Relaxed structures: Fm-3m Al(100) on Fd-3m MgIn2S4(100)

8 cells of Al(100) on 1 of MgIn2S4(100), with [010] along [011]; the film is strained by −4.3% and −4.3% in the plane and +4.8% along its normal. The learned potential PET-MAD placed the film on the substrate, for up to three pairs of terminations. DFT then relaxed up to 6 Å on each side of the interface, with the rest of the substrate held and the rest of the film rigid, and the same atoms of each slab alone.

The interface (Al48In14Mg7S28), relaxed in r2SCAN+rVV10:
97
Lattice="7.6116 0 0 0 7.6116 0 0 0 44.8" pbc="T T F"
S 5.643 0.516 6.578
S 2.024 3.241 7.026
In 3.841 1.773 7.35
Mg 6.57 0.063 8.716
In 1.961 3.844 9.467
S 3.935 5.583 9.469
S 7.596 5.63 9.723
S 7.507 2.088 9.83
S 3.897 1.944 9.885
In 5.653 3.881 10.082
Mg 3.842 7.392 11.124
S 1.859 3.844 12.212
In 0.074 1.936 12.414
In 0.106 5.737 12.407
S 1.84 0.024 12.494
S 5.882 7.595 12.489
S 5.902 3.853 12.558
Mg 3.806 3.806 13.765
S 0 1.8 15.038
S 0 5.811 15.038
In 1.903 0 15.111
In 5.709 0 15.111
S 3.806 1.8 15.183
S 3.806 5.811 15.183
Mg 0 3.806 16.456
S 2.006 0 17.729
S 5.606 0 17.729
In 3.806 1.903 17.802
In 3.806 5.709 17.802
S 2.006 3.806 17.874
S 5.606 3.806 17.874
Mg 0 0 19.147
S -0.001 2.042 20.448
S 3.806 2.034 20.435
S 3.806 5.632 20.448
In 1.912 3.843 20.497
In 5.699 3.843 20.498
S -0.001 5.627 20.572
Mg 3.805 0.04 21.885
In 7.61 1.786 22.968
S 1.711 3.769 23.126
S 5.898 3.768 23.126
In 7.61 5.785 23.185
S 1.808 0.027 23.386
S 5.8 0.028 23.387
Mg 3.804 3.884 24.361
In 3.802 6.582 25.257
S 3.801 1.985 25.926
S 7.606 5.698 25.938
Al 2.31 2.825 27.629
Al 5.29 2.825 27.631
Al 7.606 4.069 27.569
Al 1.486 6.656 27.578
Al 6.114 6.656 27.578
Al 3.8 0.356 27.74
Al 7.606 1.343 27.773
Al 3.8 5.099 27.846
Al 2.046 1.02 29.779
Al 5.553 1.02 29.78
Al 1.721 4.826 29.756
Al 5.877 4.826 29.757
Al 3.799 3.062 29.936
Al 7.605 6.869 29.921
Al 7.605 2.784 30.053
Al 3.799 6.585 30.085
Al 3.8 1.038 32.044
Al 1.893 2.897 32.049
Al 5.706 2.898 32.05
Al 7.605 4.843 32.038
Al 7.605 0.971 32.094
Al 3.799 4.768 32.104
Al 1.892 6.702 32.061
Al 5.707 6.702 32.061
Al 1.897 0.993 34.147
Al 5.702 0.993 34.147
Al 3.799 2.896 34.147
Al 7.605 2.896 34.147
Al 1.897 4.799 34.147
Al 5.702 4.799 34.147
Al 3.799 6.702 34.147
Al 7.605 6.702 34.147
Al 3.798 0.991 36.24
Al 7.604 0.991 36.24
Al 1.895 2.893 36.24
Al 5.701 2.893 36.24
Al 3.798 4.796 36.24
Al 7.604 4.796 36.24
Al 1.895 6.699 36.24
Al 5.701 6.699 36.24
Al 1.897 0.989 38.334
Al 5.703 0.989 38.334
Al 3.8 2.892 38.334
Al 7.606 2.892 38.334
Al 1.897 4.795 38.334
Al 5.703 4.795 38.334
Al 3.8 6.698 38.334
Al 7.606 6.698 38.334

The strained slab of Fm-3m Al(100) alone (Al48), relaxed in r2SCAN+rVV10:
48
Lattice="7.6116 0 0 0 7.6116 0 0 0 24" pbc="T T F"
Al 3.809 1.048 6.696
Al 7.595 1.002 6.696
Al 1.873 2.918 6.696
Al 5.725 2.938 6.696
Al 3.789 4.808 6.696
Al 0.003 4.854 6.696
Al 1.919 6.744 6.696
Al 5.679 6.724 6.696
Al 1.896 1.025 8.821
Al 5.702 1.025 8.821
Al 3.799 2.928 8.821
Al 7.605 2.928 8.821
Al 1.896 4.831 8.821
Al 5.702 4.831 8.821
Al 3.799 6.734 8.821
Al 7.605 6.734 8.821
Al 3.798 1.024 10.94
Al 7.606 1.028 10.94
Al 1.898 2.929 10.94
Al 5.7 2.928 10.94
Al 3.8 4.833 10.94
Al 7.604 4.83 10.94
Al 1.894 6.734 10.94
Al 5.704 6.735 10.94
Al 1.896 1.026 13.035
Al 5.702 1.026 13.035
Al 3.799 2.929 13.035
Al 7.605 2.929 13.035
Al 1.896 4.832 13.035
Al 5.702 4.832 13.035
Al 3.799 6.735 13.035
Al 7.605 6.735 13.035
Al 3.798 1.024 15.128
Al 7.604 1.024 15.128
Al 1.895 2.927 15.128
Al 5.701 2.927 15.128
Al 3.798 4.829 15.128
Al 7.604 4.829 15.128
Al 1.895 6.732 15.128
Al 5.701 6.732 15.128
Al 1.897 1.022 17.222
Al 5.703 1.022 17.222
Al 3.8 2.925 17.222
Al 7.605 2.925 17.222
Al 1.897 4.828 17.222
Al 5.703 4.828 17.222
Al 3.8 6.731 17.222
Al 7.605 6.731 17.222
